Relaxed point defects in Tb7Cu3Te12 (P1)

Each is one defect in a periodic cell, named by the atoms that it adds and removes. Nearby atoms may have rearranged, and its site needn't be the most stable one. Unless it was free, the lattice is the bulk crystal's, which may come from another functional.

Cu in place of one Tb atom (Cu10Tb20Te36, charge -2), loosely relaxed in r2SCAN+rVV10:
66
Lattice="11.2165 -6.4789 0.0046 -11.2187 -6.48 -0.001 4.9711 -4.3409 -13.9325" pbc="T T T"
Tb 1.227 -15.036 -13.917
Tb 8.708 -15.026 -13.908
Tb -2.548 -12.906 -13.928
Tb 12.416 -12.905 -13.926
Tb -6.237 -10.802 -13.904
Tb 1.224 -10.8 -13.923
Tb 8.72 -10.791 -13.902
Tb 4.973 -8.555 -13.904
Te 3.733 -15.086 -12.108
Te -0.045 -12.918 -12.085
Te 7.425 -12.9 -12.098
Te 3.719 -10.761 -12.109
Te -3.742 -10.733 -12.093
Te 11.212 -10.742 -12.096
Te 0.001 -8.606 -12.116
Te 7.468 -8.611 -12.108
Te 3.695 -6.446 -12.094
Tb 2.479 -12.94 -10.355
Tb -1.276 -6.479 -10.322
Tb 6.249 -6.413 -10.321
Te 4.991 -12.921 -8.634
Te 1.269 -10.745 -8.626
Te 8.729 -10.735 -8.598
Te -2.517 -8.604 -8.625
Te 4.961 -8.622 -8.603
Te 12.454 -8.597 -8.587
Te 1.259 -6.458 -8.611
Te 8.741 -6.495 -8.632
Te 4.947 -4.267 -8.644
Cu 6.721 -5.588 -7.356
Tb -0.012 -12.84 -6.787
Tb 3.751 -10.805 -6.795
Tb -7.438 -8.598 -6.804
Tb -0.078 -8.642 -6.847
Tb 7.468 -8.572 -6.803
Tb -3.715 -6.476 -6.848
Tb 3.768 -6.391 -6.8
Tb 0.006 -4.334 -6.82
Te -1.322 -10.717 -5.077
Te -4.88 -8.698 -5.117
Te 2.495 -12.967 -4.965
Te 6.206 -10.755 -4.988
Te 2.505 -8.611 -5.004
Te 10.016 -8.606 -4.995
Te -1.274 -6.502 -4.969
Te 6.216 -6.473 -4.986
Te 2.463 -4.218 -4.974
Cu 1.15 -10.797 -4.448
Cu -6.149 -6.561 -4.432
Cu 1.243 -6.411 -4.428
Cu 8.752 -6.424 -4.416
Cu -2.498 -4.306 -4.437
Cu 4.962 -4.286 -4.381
Cu -5.017 -8.542 -2.467
Cu 2.486 -8.589 -2.279
Cu -1.257 -2.091 -2.28
Te 1.221 -10.78 -1.765
Te -2.501 -8.576 -1.806
Te 5.004 -8.567 -1.799
Te -6.262 -6.372 -1.758
Te 1.233 -6.379 -1.765
Te 8.718 -6.364 -1.761
Te -2.511 -4.293 -1.772
Te 1.263 -2.096 -1.801
Te 4.968 -4.272 -1.748
Tb -0.043 -8.577 -0.02
